Relaxed structures: amorphous SiO2/HfO2 with an oxide layer of 75% Pa and 25% Ta

Each slab has the added oxide between SiO2 below and HfO2 above. Learned potentials melted, quenched and relaxed it. DFT then relaxed only its middle, for up to 12 steps.

A slab (Hf24O116Pa6Si24Ta2), relaxed in r2SCAN:
172
Lattice="10.5 0 0 0 10.5 0 0 0 30" pbc="T T F"
O 9.397 2.346 5.254
O 0.727 4.237 5.288
O 8.346 4.826 5.261
O 1.41 1.772 5.724
Si 9.644 3.925 5.656
O 10.32 10.194 5.745
O 3.377 3.662 5.932
O 6.551 6.678 5.868
Si 10.37 1.303 6.04
Si 1.814 3.294 6.134
O 2.364 9.515 6.249
Si 7.235 5.285 6.378
O 6.019 4.172 6.523
O 4.699 8.564 6.473
Si 0.819 9.331 6.7
O 4.219 6.012 6.793
Si 4.443 4.417 6.915
Si 5.361 7.169 6.86
O 0.429 7.787 7.028
O 9.6 4.135 7.243
Si 3.451 9.07 7.377
O 9.992 1.498 7.622
O 1.483 3.366 7.732
O 7.773 5.666 7.887
O 2.749 7.837 8.215
O 0.869 9.965 8.2
O 4.112 3.984 8.44
Si 0.24 4.218 8.362
Si 1.226 7.245 8.377
O 5.928 7.349 8.388
O 4.053 10.207 8.38
O 0.948 5.666 8.473
Si 10.428 0.563 8.875
Si 7.125 6.511 9.108
O 9.061 0.02 9.592
O 10.192 3.681 9.776
O 8.266 7.433 9.833
O 0.869 7.825 9.815
Si 4.896 10.342 9.778
Si 3.54 4.253 9.928
O 6.483 9.967 9.853
O 0.782 1.307 9.992
O 4.901 1.417 10.102
O 2.169 3.483 10.184
O 6.508 5.584 10.284
O 3.323 5.758 10.483
Si 0.799 2.792 10.596
Si 7.823 10.497 10.66
O 4.061 9.595 10.979
O 4.456 3.632 11.104
Si 8.578 7.726 11.411
Si 1.074 8.016 11.383
Si 4.361 2.074 11.47
O 7.644 1.325 11.55
O 1.48 9.559 11.682
O 2.943 1.32 11.801
O 10.109 7.519 11.849
O 8.181 9.287 11.769
Si 6.405 5.799 11.911
Si 2.943 10.199 12.017
Si 3.477 6.147 12.078
O 0.539 2.776 12.165
O 5.027 6.631 12.228
O 2.216 7.193 12.228
O 7.633 6.796 12.324
O 6.54 4.401 12.677
O 5.211 1.885 12.811
Pa 7.113 2.456 13.412
O 3.321 5.132 13.354
O 3.361 9.878 13.556
O 8.845 3.436 13.734
O 8.908 0.913 14.148
O 1.14 0.503 14.241
Pa 0.189 2.468 14.186
O 0.474 5.289 14.215
O 9.931 8.241 14.261
O 6.285 0.264 14.552
Pa 8.25 9.508 14.616
Si 2.326 10.074 14.822
Ta 0.632 6.897 14.974
O 2.159 2.991 15.255
O 7.066 8.03 15.271
O 2.042 8.544 15.344
O 5.618 3.397 15.367
Pa 3.544 4.56 15.422
O 3.043 0.384 16.088
O 2.222 6.214 16.076
O 0.022 1.938 16.242
O 7.242 5.35 16.242
O 7.886 2.642 16.295
Pa 5.362 0.254 16.442
Si 6.794 3.822 16.481
O 10.085 6.796 16.506
O 9.628 9.692 16.642
O 7.39 10.443 16.731
O 4.579 5.947 16.806
Hf 6.427 7.025 16.924
O 4.824 8.582 16.877
Hf 8.926 1.164 17.301
Hf 1.789 2.217 17.308
Hf 3.028 7.708 17.347
O 3.52 3.5 17.354
O 0.94 3.876 17.807
Ta 9.742 8.178 17.79
O 1.288 8.681 17.865
O 6.163 3.769 17.973
O 7.926 7.835 18.016
O 5.515 0.788 18.357
O 0.186 1.086 18.623
O 2.704 1.172 18.929
O 2.76 6.26 18.923
O 5.97 6.416 18.948
Pa 4.584 4.62 19.018
O 8.157 1.633 19.057
O 10.295 6.611 19.105
O 3.301 8.776 19.329
Hf 1.501 10.003 19.433
Hf 0.869 4.859 19.466
O 9.861 9.186 19.548
O 2.591 3.892 20.116
Hf 6.419 0.758 20.207
O 4.979 3.005 20.229
O 6.502 9.287 20.235
O 10.074 3.664 20.313
Hf 9.776 1.767 20.476
Hf 6.473 7.407 20.646
Hf 3.171 2.051 20.721
Hf 2.877 7.385 20.713
Hf 10.096 7.612 20.832
O 1.361 8.736 21.027
O 1.207 0.994 21.098
O 8.252 6.698 21.128
O 4.629 0.709 21.221
O 1.188 6.189 21.208
O 4.666 6.41 21.163
O 8.185 0.822 21.303
O 2.95 2.148 22.862
O 6.45 2.15 22.863
O 9.944 2.152 22.864
O 2.949 7.4 22.874
O 6.451 7.402 22.876
O 9.943 7.404 22.877
O 2.952 4.875 23.066
O 6.454 4.875 23.068
O 9.952 4.877 23.07
O 2.951 10.121 23.06
O 6.452 10.122 23.063
O 9.951 10.124 23.063
Hf 1.201 0.738 23.346
Hf 4.703 0.737 23.346
Hf 8.201 0.74 23.348
Hf 1.202 5.99 23.36
Hf 4.704 5.989 23.359
Hf 8.201 5.993 23.363
Hf 2.952 3.399 24.448
Hf 6.453 3.399 24.451
Hf 9.952 3.401 24.452
Hf 2.952 8.655 24.455
Hf 6.452 8.655 24.457
Hf 9.95 8.657 24.458
O 1.201 2.107 24.816
O 4.702 2.106 24.818
O 8.2 2.107 24.823
O 1.199 7.361 24.83
O 4.701 7.36 24.831
O 8.199 7.361 24.838
O 1.205 4.547 24.882
O 4.702 4.546 24.881
O 8.203 4.548 24.884
O 1.203 9.802 24.876
O 4.7 9.802 24.877
O 8.202 9.804 24.88

A slab (Hf24O116Pa6Si24Ta2), relaxed in r2SCAN:
172
Lattice="10.5 0 0 0 10.5 0 0 0 30" pbc="T T F"
O 9.19 0.723 5.275
O 6.332 1.3 5.254
O 3.861 0.31 5.418
O 1.359 10.039 5.501
O 3.289 8.157 5.681
O 3.444 5.372 5.834
Si 7.74 1.018 6.029
Si 10.483 0.13 6.146
Si 4.929 1.329 6.108
Si 2.856 9.693 6.064
O 4.402 2.863 6.188
Si 3.821 6.833 6.46
O 5.456 6.79 6.478
O 7.414 4.981 6.747
O 1.947 3.514 6.833
Si 3.469 4.04 6.784
O 8.003 7.577 6.843
O 7.447 10.14 6.811
O 0.426 1.409 7.016
O 7.867 2.301 7.015
O 9.841 3.925 6.981
O 9.927 9.384 7.019
Si 6.879 6.454 7.172
Si 0.567 2.962 7.408
Si 8.284 3.799 7.443
Si 8.409 9.022 7.449
O 5.157 0.792 7.642
O 3.045 9.826 7.694
O 3.082 6.84 7.939
O 3.98 4.497 8.289
O 5.314 8.679 8.462
Si 4.472 10.071 8.467
O 6.716 6.516 8.791
O 0.556 2.949 9.026
O 8.104 3.951 9.035
O 8.279 9.181 9.04
Si 3.271 5.741 9.072
Si 5.589 7.441 9.52
O 1.887 5.203 9.707
O 4.33 6.534 9.982
O 4.277 10.412 10.02
Si 1.502 3.668 10.151
O 2.925 2.882 10.296
O 5.736 3.471 10.296
Si 9.171 9.171 10.423
Si 7.314 3.884 10.466
O 0.244 8.682 10.552
O 9.051 0.19 10.961
O 6.127 7.789 11.011
Si 4.329 3.277 11.102
O 7.452 5.367 11.19
O 7.999 2.675 11.331
O 8.54 7.995 11.312
O 0.767 3.759 11.64
O 10.364 6.258 11.685
Si 7.398 6.934 11.681
O 6.583 0.432 11.801
O 3.97 4.714 11.75
O 2.273 7.302 11.823
Si 0.701 7.683 11.781
Si 8.058 1.123 11.862
Pa 4.59 10.321 12.11
O 4.428 2.111 12.207
O 2.646 0.252 12.325
Si 0.18 4.985 12.622
O 0.37 8.356 13.248
Pa 3.358 6.03 13.265
O 7.337 7.02 13.283
O 8.67 1.069 13.361
O 4.446 8.181 13.406
O 9.421 4.506 13.554
O 1.32 5.47 13.66
Pa 2.438 1.986 13.773
O 3.147 3.728 14.051
O 5.135 5.812 14.22
O 0.892 0.254 14.292
O 4.171 0.613 14.267
O 6.421 9.889 14.462
Si 0.666 9.147 14.608
Pa 6.003 7.717 14.748
O 0.28 2.721 14.794
Si 9.62 3.856 15.043
Hf 9.591 0.946 15.073
Si 5.357 0.291 15.292
O 1.907 8.538 15.486
O 9.814 9.358 15.523
O 8.485 2.729 15.567
O 2.578 1.828 15.973
O 5.85 1.59 16.072
O 9.572 4.967 16.226
O 4.232 7.112 16.264
O 4.837 9.678 16.419
O 7.058 7.201 16.591
O 0.087 0.933 17.036
O 6.752 4.651 16.978
O 7.9 0.089 17.067
Hf 7.121 2.752 17.08
Ta 3.02 8.463 17.078
O 4.07 4.479 17.505
Hf 8.449 6.023 17.538
Ta 1.889 1.558 17.615
Hf 5.26 5.96 17.707
O 2.544 10.186 17.757
O 1.348 3.494 17.944
O 9.816 7.567 17.949
Pa 9.526 9.718 18.083
O 2.043 7.418 18.212
Pa 6.078 10.02 18.352
O 4.635 8.169 18.545
O 8.573 3.135 18.572
O 6.469 1.665 18.705
O 3.474 2.092 18.705
O 6.907 6.09 19.025
O 7.621 8.703 19.009
Hf 2.955 4.169 19.126
Hf 10.351 3.774 19.387
O 0.697 1.735 19.487
O 9.368 5.691 19.484
O 0.548 9.364 19.487
O 4.242 5.734 19.669
O 1.325 5.237 19.834
Hf 0.614 7.166 19.799
O 8.776 0.406 19.919
O 5.216 10.362 20.115
Hf 7.777 2.054 20.335
Hf 4.152 7.492 20.447
Hf 7.767 7.169 20.458
Hf 4.152 1.572 20.574
O 2.637 0.279 20.946
Hf 0.774 0.371 20.854
O 2.847 3.152 20.936
O 2.303 7.912 20.94
O 5.928 2.669 21.008
O 9.419 3.057 21.022
O 9.537 7.948 20.97
O 6.015 7.951 21.048
O 0.726 1.625 22.628
O 4.222 1.626 22.63
O 7.725 1.625 22.629
O 0.726 6.876 22.632
O 4.223 6.875 22.633
O 7.722 6.877 22.633
O 0.723 4.147 22.821
O 4.224 4.148 22.825
O 7.724 4.148 22.823
O 0.723 9.397 22.823
O 4.227 9.4 22.822
O 7.723 9.397 22.826
Hf 2.473 3.03 23.113
Hf 5.973 3.03 23.114
Hf 9.474 3.029 23.113
Hf 2.475 8.28 23.116
Hf 5.972 8.278 23.119
Hf 9.474 8.279 23.117
Hf 0.725 0.364 24.209
Hf 4.225 0.364 24.211
Hf 7.724 0.363 24.212
Hf 0.724 5.613 24.211
Hf 4.223 5.613 24.214
Hf 7.724 5.613 24.212
O 5.975 1.648 24.581
O 9.474 1.649 24.582
O 2.473 1.653 24.586
O 2.471 4.462 24.64
O 5.975 4.458 24.643
O 9.474 4.46 24.641
O 2.474 6.904 24.589
O 5.971 6.899 24.588
O 9.474 6.9 24.586
O 2.475 9.714 24.639
O 5.973 9.707 24.648
O 9.475 9.71 24.644

A slab (Hf24O116Pa6Si24Ta2), relaxed in r2SCAN:
172
Lattice="10.5 0 0 0 10.5 0 0 0 30" pbc="T T F"
O 3.067 4.83 5.391
O 5.625 4.54 5.511
O 4.667 7.1 5.459
O 2.52 8.545 5.586
O 5.421 1.825 5.771
O 1.335 2.779 5.8
O 0.708 10.421 5.843
Si 4.436 5.567 5.905
O 0.04 7.7 5.921
O 4.965 9.688 5.904
O 9.241 5.176 6.031
Si 4.02 8.399 6.195
O 3.071 0.876 6.292
O 7.597 3.036 6.27
Si 1.106 8.886 6.303
Si 1.522 1.25 6.406
Si 5.995 3.208 6.376
Si 2.011 4.146 6.433
Si 4.64 0.647 6.537
Si 10.241 6.297 6.699
O 1.077 5.396 6.887
Si 8.636 4.002 7.001
O 4.352 5.691 7.526
O 9.753 3.099 7.742
O 2.792 3.655 7.786
O 3.855 8.33 7.825
O 5.402 3.393 7.9
O 1.316 8.785 7.93
O 1.115 1.322 7.951
O 5.012 0.699 8.121
O 9.558 6.74 8.118
O 7.817 4.798 8.157
Si 4.153 4.334 8.385
Si 10.461 2.067 8.759
Si 2.661 8.774 8.847
Si 8.626 5.834 9.086
Si 4.101 0.912 9.488
O 9.723 0.886 9.617
O 3.04 10.164 9.567
O 7.602 6.899 9.745
O 3.204 2.274 9.788
O 0.603 2.922 9.926
O 2.452 7.575 9.87
O 4.402 4.641 9.999
O 1.897 4.951 10.008
O 9.247 4.946 10.315
Si 2.061 3.348 10.387
O 5.212 0.81 10.645
Si 1.919 6.367 10.775
O 7.366 3.123 10.851
Si 10.004 0.406 11.169
O 5.412 6.75 11.183
Si 7.01 6.964 11.232
O 10.115 9.29 11.302
Si 8.3 4.325 11.49
Si 4.521 5.388 11.483
O 0.526 6.812 11.457
O 0.895 0.963 11.818
O 8.659 0.871 11.946
O 3.111 6.185 11.873
O 2.142 3.237 11.996
O 7.592 5.665 12.113
O 7.499 8.179 12.138
Si 7.705 2.14 12.163
Si 5.078 0.774 12.262
Si 0.406 8.247 12.257
O 1.927 8.742 12.511
O 3.553 1.178 12.613
Si 2.039 1.752 12.685
O 6.312 1.671 12.842
O 8.681 3.373 12.779
O 4.874 4.605 12.82
O 5.186 9.744 12.765
Pa 3.837 8.278 13.383
O 10.231 7.945 13.716
O 5.516 7.109 14.023
O 1.656 1.788 14.222
Pa 7.831 7.511 14.161
O 2.816 6.844 14.568
O 7.537 9.357 14.832
O 9.864 0.331 14.911
O 2.838 9.399 14.986
Pa 4.452 5.199 15.125
Hf 1.154 7.989 15.458
Ta 0.537 1.474 15.765
O 10.479 3.226 15.849
O 8.194 6.561 15.843
O 2.726 4.43 15.946
O 5.509 3.703 16.037
O 0.464 6.311 16.212
O 4.99 0.553 16.277
O 7.419 1.517 16.434
Hf 8.425 10.275 16.393
O 10.008 8.722 16.545
O 5.165 6.582 16.558
Hf 3.459 10.032 16.884
O 2.052 0.988 16.968
Hf 0.995 4.542 16.962
O 2.188 8.262 17.149
O 9.847 1.003 17.301
Pa 5.832 2.137 17.507
O 7.5 8.661 17.525
Pa 9.29 7.144 17.888
Hf 5.937 7.459 18.173
O 9.932 5.171 18.342
O 4.277 8.717 18.37
O 0.775 2.958 18.568
O 3.989 3.109 18.558
O 2.015 5.297 18.588
O 4.057 0.605 18.678
O 7.473 6.254 18.799
O 7.792 0.579 18.885
Hf 2.601 7.293 18.897
O 6.772 3.407 19.026
O 4.434 6.311 19.095
Hf 9.644 1.618 19.194
Hf 2.422 1.79 19.169
O 0.576 7.63 19.158
O 0.807 0.362 19.339
O 8.996 8.638 19.94
O 6.162 8.636 20.064
Hf 0.624 4.618 20.157
Pa 4.088 4.557 20.181
Hf 7.814 4.73 20.219
O 9.392 3.291 20.287
Hf 4.28 9.858 20.289
O 2.521 8.693 20.37
Hf 0.47 9.264 20.43
Ta 7.576 9.892 20.369
O 2.327 3.327 20.555
O 9.52 5.803 20.836
O 2.42 5.913 20.846
O 9.372 0.433 20.883
O 5.967 0.53 20.86
O 2.825 0.735 20.859
O 6.007 5.398 20.897
O 0.729 4.599 22.465
O 4.226 4.598 22.467
O 7.726 4.599 22.465
O 0.728 9.85 22.464
O 4.226 9.848 22.465
O 7.728 9.849 22.462
O 0.729 1.877 22.658
O 4.228 1.876 22.659
O 7.727 1.875 22.658
O 0.729 7.126 22.659
O 4.228 7.124 22.662
O 7.729 7.125 22.658
Hf 2.478 0.763 22.949
Hf 5.977 0.762 22.948
Hf 9.478 0.763 22.947
Hf 9.479 6.012 22.949
Hf 2.477 6.012 22.951
Hf 5.978 6.011 22.95
Hf 0.729 3.348 24.048
Hf 4.228 3.347 24.049
Hf 7.728 3.347 24.049
Hf 0.728 8.599 24.049
Hf 4.229 8.598 24.049
Hf 7.729 8.598 24.046
O 2.475 4.643 24.425
O 5.978 4.644 24.424
O 9.478 4.641 24.422
O 2.476 9.893 24.422
O 5.979 9.893 24.421
O 9.476 9.892 24.419
O 2.479 2.2 24.473
O 5.978 2.202 24.473
O 9.477 2.2 24.472
O 2.478 7.451 24.474
O 5.979 7.453 24.472
O 9.478 7.451 24.474

A slab (Hf24O116Pa6Si24Ta2), relaxed in r2SCAN:
172
Lattice="10.5 0 0 0 10.5 0 0 0 30" pbc="T T F"
O 4.816 9.271 5.415
O 5.303 1.534 5.541
O 2.946 6.941 5.638
O 7.318 10.379 5.626
O 1.127 8.597 5.729
O 5.71 4.229 5.842
Si 5.718 0.02 5.989
O 1.994 0.681 6.059
O 5.503 6.865 6.123
Si 4.252 7.87 6.131
O 0.053 6.23 6.205
O 7.854 5.862 6.341
Si 1.434 7.113 6.324
O 9.991 10.393 6.332
Si 5.011 2.874 6.423
O 3.381 3.003 6.389
O 0.699 2.908 6.499
Si 8.499 0.38 6.638
O 8.59 2.023 6.616
Si 6.28 5.552 6.63
Si 1.025 9.971 6.558
Si 2.096 2.129 6.814
Si 9.253 5.872 7.173
Si 9.8 2.844 7.346
O 5.594 0.103 7.612
O 3.852 8.416 7.598
O 9.397 4.352 7.712
O 1.685 7.072 7.943
O 5.571 2.79 7.968
O 1.512 9.627 8.088
O 8.112 10.235 8.081
O 6.005 5.307 8.23
O 2.183 1.842 8.419
O 9.069 6.907 8.437
Si 2.499 8.381 8.479
O 10.091 1.973 8.682
Si 6.66 10.375 8.794
Si 5.738 3.947 9.107
Si 1.006 1.774 9.516
O 6.969 1.2 9.695
O 4.247 3.993 9.885
O 6.014 9.358 9.912
Si 9.557 7.156 9.964
O 6.928 3.582 10.108
O 2.488 8.562 10.071
O 0.14 6.009 10.309
O 0.997 0.417 10.398
O 1.545 3.014 10.403
O 10.304 8.568 10.354
Si 1.184 9.345 10.747
O 8.149 7.097 10.774
Si 2.99 3.652 10.881
Si 7.133 2.155 11.033
O 2.383 5.053 11.47
Si 5.753 9.676 11.497
O 8.686 2.186 11.644
Si 0.817 5.423 11.661
O 6.359 0.628 11.946
O 3.508 2.572 11.998
O 4.186 9.947 12.001
O 10.316 4.264 12.126
Si 7.279 7.036 12.13
O 6.308 2.936 12.34
O 6.456 5.662 12.316
O 6.304 8.354 12.286
O 1.606 9.262 12.32
Si 9.341 3.161 12.782
O 0.718 6.643 12.761
Si 3.011 9.462 13.103
O 8.397 7.19 13.304
Pa 4.729 1.661 13.434
Si 6.544 4.368 13.372
O 8.153 3.935 13.576
O 10.2 2.556 14.023
O 5.072 3.841 14.05
O 3.643 8.277 13.969
O 2.846 0.25 14.118
Ta 10.04 7.103 14.136
O 5.498 0.115 14.536
O 2.314 5.003 14.45
O 6.735 5.303 14.819
O 10.326 8.766 14.887
O 9.953 5.736 15.332
Hf 5.186 8.643 15.256
O 3.748 2.264 15.585
O 6.969 7.92 15.578
Pa 3.575 4.686 15.743
Pa 10.076 3.497 15.994
O 4.726 6.776 16.117
O 0.975 1.506 16.224
O 8.888 1.72 16.259
Pa 9.925 10.443 16.349
Pa 2.914 0.629 16.466
Pa 6.78 6.09 16.608
O 1.429 4.119 16.901
O 4.578 9.608 16.902
O 5.171 4.352 17.018
O 8.37 4.413 17.036
O 1.472 9.622 16.986
O 8.44 9.344 17.18
O 10.142 2.864 18.6
O 10.066 0.135 18.684
O 3.111 0.176 18.737
O 3.227 2.792 18.651
O 6.693 8.031 18.663
O 3.178 5.329 18.779
O 6.676 5.409 18.816
O 3.138 8.139 18.83
O 6.669 2.881 18.866
O 10.2 5.346 18.878
O 10.1 8.183 18.883
O 6.711 10.496 18.927
Hf 1.433 4.078 18.998
Hf 4.902 9.262 19.021
Hf 4.905 3.99 19.089
Hf 8.433 4.019 19.093
Hf 1.417 9.212 19.118
Ta 8.335 9.238 19.12
Hf 3.164 1.475 20.307
Hf 6.659 1.456 20.312
Hf 10.177 1.458 20.252
Hf 3.159 6.667 20.296
Hf 10.169 6.676 20.333
O 1.402 2.568 20.444
Hf 6.628 6.692 20.36
O 4.935 7.813 20.504
O 8.345 7.839 20.532
O 4.887 2.544 20.587
O 8.471 2.517 20.554
O 1.408 7.775 20.578
O 1.379 0.023 20.705
O 4.836 0.011 20.695
O 4.929 5.27 20.748
O 8.492 10.47 20.709
O 1.452 5.274 20.755
O 8.386 5.286 20.762
O 3.163 1.161 22.417
O 6.659 1.158 22.419
O 10.163 1.157 22.423
O 3.165 6.411 22.425
O 6.66 6.407 22.428
O 10.16 6.407 22.427
O 3.157 3.884 22.62
O 6.659 3.883 22.619
O 10.164 3.88 22.618
O 3.159 9.136 22.622
O 6.661 9.13 22.618
O 10.16 9.131 22.614
Hf 1.41 4.996 22.912
Hf 4.909 4.997 22.913
Hf 8.412 4.997 22.91
Hf 1.409 10.247 22.904
Hf 4.912 10.245 22.905
Hf 8.41 10.246 22.904
Hf 3.16 2.408 24.005
Hf 6.658 2.41 24.003
Hf 10.161 2.411 24.005
Hf 3.16 7.661 24.009
Hf 6.661 7.659 24.009
Hf 10.161 7.663 24.007
O 1.418 1.115 24.377
O 4.912 1.115 24.377
O 8.403 1.118 24.375
O 1.408 3.555 24.438
O 4.906 3.555 24.433
O 8.412 3.557 24.43
O 1.417 6.368 24.381
O 4.911 6.364 24.387
O 8.412 6.367 24.383
O 1.406 8.808 24.431
O 4.912 8.805 24.431
O 8.411 8.809 24.431

A slab (Hf24O116Pa6Si24Ta2), relaxed in r2SCAN:
172
Lattice="10.5 0 0 0 10.5 0 0 0 30" pbc="T T F"
O 3.835 1.949 5.272
O 5.42 7.312 5.271
O 7.179 9.641 5.432
O 4.566 9.791 5.354
O 4.214 4.76 5.519
O 2.009 0.063 5.705
O 2.869 7.014 5.81
O 0.617 8.298 5.762
Si 5.799 8.831 5.837
O 9.753 10.49 5.764
Si 3.579 0.453 5.915
O 0.619 5.64 5.898
Si 4.319 6.324 6.014
O 7.817 1.751 6.121
Si 3.627 3.347 6.118
Si 8.202 0.136 6.244
O 2.006 3.444 6.295
Si 0.658 9.84 6.26
O 9.778 3.491 6.406
Si 1.352 7.005 6.358
Si 0.667 4.243 6.728
Si 8.435 2.931 7.106
O 5.976 8.555 7.43
O 3.978 0.544 7.493
O 4.425 3.103 7.513
O 7.401 4.099 7.629
O 4.625 6.351 7.617
O 8.092 10.269 7.839
O 0.725 9.852 7.869
O 1.272 7.04 7.992
O 0.771 4.534 8.326
Si 4.677 1.736 8.352
Si 5.634 7.336 8.443
O 8.822 2.155 8.473
O 6.238 1.427 8.676
Si 7.788 0.97 8.887
Si 7.835 5.107 8.901
O 9.299 5.858 8.914
O 6.863 6.361 8.892
Si 0.437 6 8.974
Si 0.836 9.997 9.427
O 2.431 9.91 9.736
O 3.888 1.686 9.789
O 5.062 7.957 9.812
O 0.27 0.949 9.904
O 7.573 4.192 10.203
O 0.015 8.806 10.181
O 8.22 0.524 10.383
O 0.953 6.452 10.46
Si 3.362 0.388 10.608
Si 9.603 1.128 11.045
O 4.671 10.128 11.216
Si 5.185 8.551 11.308
Si 0.561 7.791 11.355
O 9.186 2.613 11.537
Si 7.759 3.421 11.612
O 2.499 0.815 11.924
O 6.718 8.614 11.872
O 6.526 2.397 11.975
O 1.553 8.833 12.201
O 10.276 0.316 12.275
O 4.284 7.733 12.357
O 10.15 7.207 12.538
Si 1.321 10.404 12.653
O 7.764 4.552 12.766
O 3.708 3.24 13.306
Pa 5.186 1.619 13.463
Si 6.957 8.816 13.491
O 6.176 10.203 13.861
O 8.483 8.845 14.018
O 1.46 0.23 14.189
O 6.317 7.453 14.172
Hf 4.173 7.362 14.309
O 2.507 6.219 14.429
Hf 9.814 7.501 14.444
Ta 3.006 4.372 14.627
Pa 6.983 5.1 14.637
O 4.85 5.364 14.603
O 6.17 3.024 14.706
O 1.148 3.837 14.691
O 3.619 9.208 14.843
O 8.942 5.799 14.995
O 4.246 1.232 15.27
O 9.821 1.848 15.386
O 0.535 8.594 15.546
Si 0.26 3.076 15.822
Hf 0.532 0.242 15.9
O 3.488 3.73 16.312
O 6.479 0.799 16.53
O 1.43 2.072 16.534
O 7.726 3.823 16.543
O 4.734 7.71 16.493
Pa 4.269 10.021 16.578
O 6.895 6.075 16.727
O 7.145 8.627 16.86
O 10.338 4.098 16.996
O 9.595 7.095 17.139
Pa 6.006 2.733 17.197
O 2.056 9.953 17.181
Si 6.152 7.413 17.262
O 9.68 10.067 17.326
Hf 8.793 5.292 17.512
Pa 0.682 8.161 17.843
Hf 7.726 10.257 17.802
Ta 2.579 2.758 17.948
O 4.117 1.692 18.029
O 5.492 9.851 18.416
O 5.729 4.133 18.613
O 2.608 4.433 18.68
O 7.363 1.687 18.794
O 5.904 7.188 18.852
O 2.356 7.772 19.022
O 1.404 1.99 19.184
O 8.151 5.423 19.41
O 0.316 5.985 19.359
O 7.883 9.261 19.601
O 0.22 9.091 19.786
Hf 6.047 5.466 20.226
Hf 2.265 5.63 20.24
Pa 5.767 9.014 20.395
O 4.156 5.819 20.484
O 3.856 9.672 20.512
Hf 7.633 2.09 20.736
O 9.276 3.375 20.743
Hf 2.058 9.051 20.762
O 9.285 0.831 20.874
Hf 0.397 2.111 20.886
Hf 9.666 5.469 20.864
Hf 9.227 9.21 21.121
O 6.673 3.818 21.296
O 1.285 4.071 21.266
O 6.478 7.252 21.341
O 1.387 0.348 21.421
O 6.693 0.353 21.367
O 1.643 7.245 21.447
O 9.133 7.297 21.356
O 0.029 2.087 23.004
O 5.275 2.103 23.003
O 0.033 5.59 23.005
O 5.278 5.593 23.003
O 0.026 9.096 22.999
O 5.276 9.09 22.996
O 2.553 2.097 23.202
O 7.803 2.096 23.198
O 2.556 5.594 23.199
O 7.808 5.591 23.192
O 2.553 9.095 23.191
O 7.8 9.092 23.202
Hf 1.438 0.344 23.485
Hf 6.691 0.345 23.484
Hf 1.44 3.845 23.49
Hf 6.687 3.845 23.488
Hf 1.44 7.345 23.483
Hf 6.689 7.34 23.484
Hf 4.024 2.096 24.589
Hf 9.274 2.092 24.586
Hf 4.026 5.595 24.588
Hf 9.273 5.591 24.586
Hf 4.024 9.094 24.579
Hf 9.276 9.091 24.584
O 0.067 0.34 24.958
O 2.877 0.343 25.01
O 5.316 0.346 24.951
O 8.127 0.345 25.012
O 0.067 3.84 24.96
O 2.877 3.848 25.02
O 5.318 3.848 24.963
O 8.126 3.845 25.014
O 0.068 7.347 24.952
O 2.877 7.348 25.009
O 5.318 7.345 24.955
O 8.127 7.338 25.012
